Relaxed structures: Fm-3m KBr(110) on Pm-3m SrTiO3(110)

2 cells of KBr(110) on 3 of SrTiO3(110), with [001] along [1-11]; the film is strained by +3.3% and +3.3% in the plane and −2.2% along its normal. The learned potential PET-MAD placed the film on the substrate, for up to three pairs of terminations. DFT then relaxed up to 6 Å on each side of the interface, with the rest of the substrate held and the rest of the film rigid, and the same atoms of each slab alone.

The interface (16 Br, 16 K, 63 O, 21 Sr and 21 Ti atoms), relaxed in r2SCAN+rVV10:
137
Lattice="3.902 5.5182 0 -7.804 5.5182 0 0 0 50.4" pbc="T T F"
O -5.85 4.438 7.195
O -1.948 4.438 7.195
O 1.954 4.438 7.195
O 0.002 2.602 8.1
O -3.9 8.12 8.1
O 0.002 8.12 8.1
Ti -1.95 3.034 8.223
Ti 1.952 3.034 8.223
Ti -1.95 8.552 8.223
Sr 0.002 0.075 8.277
Sr -3.901 5.593 8.277
Sr 0.001 5.593 8.277
O -5.852 6.721 9.514
O -1.95 6.721 9.514
O 1.952 6.721 9.514
O -1.952 3.964 9.774
O 1.951 3.964 9.774
O -1.952 9.482 9.774
Sr -3.901 2.793 11.047
Sr 0.001 2.793 11.047
O -3.902 5.501 11.009
O 0 5.502 11.009
Ti -5.851 5.583 11.001
Ti -1.949 5.583 11.001
Ti 1.953 5.583 11.001
Sr -3.901 8.312 11.047
O -3.902 11.02 11.009
O -1.951 1.38 12.394
O -5.853 4.139 12.394
O -1.951 4.139 12.394
O 1.951 4.139 12.394
O -5.853 6.898 12.394
O -1.951 6.898 12.394
Sr 0 0 13.773
O -3.902 2.759 13.773
Ti -1.951 2.759 13.773
O 0 2.759 13.773
Ti 1.951 2.759 13.773
Sr -3.902 5.518 13.773
Sr 0 5.518 13.773
O -3.902 8.277 13.773
Ti -1.951 8.277 13.773
O -1.951 1.38 15.153
O -5.853 4.139 15.153
O -1.951 4.139 15.153
O 1.951 4.139 15.153
O -5.853 6.898 15.153
O -1.951 6.898 15.153
O 0 0 16.532
Sr -3.902 2.759 16.532
Sr 0 2.759 16.532
Ti -5.853 5.518 16.532
O -3.902 5.518 16.532
Ti -1.951 5.518 16.532
O 0 5.518 16.532
Ti 1.951 5.518 16.532
Sr -3.902 8.277 16.532
O -1.951 1.38 17.912
O -5.853 4.139 17.912
O -1.951 4.139 17.912
O 1.951 4.139 17.912
O -5.853 6.898 17.912
O -1.951 6.898 17.912
Sr 0 0 19.291
O -3.902 2.759 19.291
Ti -1.951 2.759 19.291
O 0 2.759 19.291
Ti 1.951 2.759 19.291
Sr -3.902 5.518 19.291
Sr 0 5.518 19.291
O -3.902 8.277 19.291
Ti -1.951 8.277 19.291
O -1.934 4.131 20.645
O 1.947 4.173 20.604
O -1.963 9.659 20.619
O -1.965 1.397 20.739
O -5.856 6.925 20.721
O -1.933 6.908 20.717
Sr 0.011 2.77 22.009
O -3.898 5.462 21.977
Ti -1.971 5.556 22.048
Sr -3.895 8.273 22.044
Sr -0.018 8.279 22.01
O -0.012 5.461 22.083
Ti 1.938 5.52 22.062
Ti -5.839 5.551 22.053
O -3.893 11.019 22.066
O 1.986 3.921 23.224
O -1.918 9.464 23.294
O -2.032 4.011 23.367
O -2.009 6.693 23.546
O 1.931 6.63 23.613
O -5.768 6.664 23.55
O 0.039 2.608 24.636
Ti -1.965 2.82 24.728
Sr -7.735 5.564 24.688
Ti 1.937 2.992 24.822
Sr -0.106 5.476 24.804
Sr -3.936 5.567 24.821
O -3.917 8.204 24.831
Ti -1.967 8.423 24.816
O -0.011 8.029 24.888
O 1.926 4.455 25.828
O -5.806 4.248 25.945
O -1.806 3.809 26.157
Br -2.147 6.637 27.187
Br -6.066 7.052 27.259
K -3.838 3.253 27.674
K -4.025 9.68 27.718
K -0.231 3.841 28.526
Br 1.825 6.496 29.32
K -4.002 6.609 29.9
Br -1.96 9.415 29.993
Br -2.036 5.197 31.94
Br -5.939 7.957 31.94
K -0.086 7.957 31.94
K -3.987 10.716 31.94
K -0.085 3.818 34.203
K -3.987 6.577 34.203
Br 1.865 6.577 34.203
Br -2.036 9.336 34.203
Br -2.036 5.197 36.465
Br -5.939 7.957 36.465
K -0.086 7.957 36.465
K -3.987 10.716 36.465
K -0.085 3.818 38.728
K -3.987 6.577 38.728
Br 1.865 6.577 38.728
Br -2.036 9.336 38.728
Br -2.036 5.201 41.015
Br -5.938 7.96 41.015
K -0.079 7.963 41.048
K -3.981 10.722 41.048
K -0.088 3.819 43.146
K -3.99 6.579 43.146
Br 1.865 6.575 43.209
Br -2.036 9.334 43.209

The strained slab of Fm-3m KBr(110) alone (16 Br and 16 K atoms), relaxed in r2SCAN+rVV10:
32
Lattice="3.902 5.5182 0 -7.804 5.5182 0 0 0 28.8" pbc="T T F"
Br -2.053 5.187 6.525
Br -5.952 7.957 6.521
K -0.097 7.943 6.588
K -3.995 10.715 6.587
K -0.095 3.819 8.691
K -4.007 6.57 8.685
Br 1.857 6.575 8.726
Br -2.045 9.332 8.724
Br -2.044 5.193 11.01
Br -5.946 7.952 11.01
K -0.093 7.952 11.01
K -3.995 10.711 11.01
K -0.093 3.813 13.273
K -3.995 6.572 13.273
Br 1.858 6.572 13.273
Br -2.044 9.331 13.273
Br -2.044 5.193 15.536
Br -5.946 7.952 15.536
K -0.093 7.952 15.536
K -3.995 10.711 15.536
K -0.093 3.813 17.798
K -3.995 6.572 17.798
Br 1.858 6.572 17.798
Br -2.044 9.331 17.798
Br -2.043 5.197 20.085
Br -5.945 7.956 20.085
K -0.087 7.958 20.118
K -3.988 10.717 20.118
K -0.095 3.815 22.216
K -3.997 6.574 22.216
Br 1.858 6.57 22.279
Br -2.044 9.329 22.279
